Relaxed structures: Fm-3m MgS(100) on Pna21 CdP2(100)

2 cells of MgS(100) on 1 of CdP2(100), with [010] along [001]; the film is strained by +4.3% and −0.2% in the plane and −0.9% along its normal. The learned potential PET-MAD placed the film on the substrate, for up to three pairs of terminations. DFT then relaxed up to 6 Å on each side of the interface, with the rest of the substrate held and the rest of the film rigid, and the same atoms of each slab alone.

The interface (8 Cd, 14 Mg, 16 P and 14 S atoms), relaxed in r2SCAN+rVV10:
52
Lattice="5.1701 0 0 0 5.4024 0 0 0 50.4" pbc="T T F"
P 4.522 2.498 7.403
Cd 2.795 0.645 7.688
P 3.411 3.843 8.696
P 0.71 1.497 8.848
P 1.788 3.017 9.954
Cd 0.014 4.845 10.294
Cd 2.588 2.16 12.187
P 4.375 0.318 12.522
P 3.357 4.176 13.646
P 0.772 1.226 13.771
P 1.79 5.085 14.894
Cd 0.003 3.242 15.229
Cd 2.588 0.541 17.147
P 4.375 2.384 17.482
P 3.357 3.927 18.606
P 0.772 1.475 18.73
P 1.79 3.019 19.854
Cd 0.003 4.861 20.189
Cd 2.567 2.128 22.1
P 4.393 0.336 22.429
P 3.321 4.181 23.482
P 0.785 1.196 23.747
Cd 0.096 3.375 24.932
P 1.935 5.145 24.862
S 4.484 4.554 27.482
Mg 1.916 4.699 27.549
S 1.862 1.982 27.562
Mg 4.436 1.812 27.713
Mg 1.873 1.938 30.112
S 1.891 4.631 30.128
Mg 4.478 4.563 30.118
S 4.46 1.883 30.168
S 1.883 1.904 32.707
Mg 4.468 1.904 32.707
Mg 1.883 4.606 32.707
S 4.468 4.606 32.707
Mg 1.883 1.904 35.274
S 4.468 1.904 35.274
S 1.883 4.606 35.274
Mg 4.468 4.606 35.274
S 1.883 1.904 37.841
Mg 4.468 1.904 37.841
Mg 1.883 4.606 37.841
S 4.468 4.606 37.841
S 4.467 1.9 40.379
S 1.882 4.601 40.379
Mg 1.883 1.907 40.452
Mg 4.468 4.608 40.452
Mg 4.466 1.907 42.863
Mg 1.881 4.609 42.863
S 1.882 1.901 43.04
S 4.467 4.603 43.04

The strained slab of Fm-3m MgS(100) alone (14 Mg and 14 S atoms), relaxed in r2SCAN+rVV10:
28
Lattice="5.1701 0 0 0 5.4024 0 0 0 28.8" pbc="T T F"
S 1.877 1.886 6.62
S 4.463 4.587 6.62
Mg 4.462 1.889 6.802
Mg 1.877 4.59 6.802
Mg 1.878 1.888 9.22
Mg 4.463 4.59 9.22
S 4.463 1.887 9.284
S 1.878 4.589 9.284
S 1.879 1.891 11.833
Mg 4.464 1.891 11.833
Mg 1.879 4.592 11.833
S 4.464 4.592 11.833
Mg 1.879 1.891 14.4
S 4.464 1.891 14.4
S 1.879 4.592 14.4
Mg 4.464 4.592 14.4
S 1.879 1.891 16.967
Mg 4.464 1.891 16.967
Mg 1.879 4.592 16.967
S 4.464 4.592 16.967
S 4.463 1.887 19.505
S 1.878 4.588 19.505
Mg 1.879 1.893 19.578
Mg 4.464 4.595 19.578
Mg 4.462 1.894 21.988
Mg 1.877 4.595 21.988
S 1.878 1.888 22.166
S 4.463 4.589 22.166
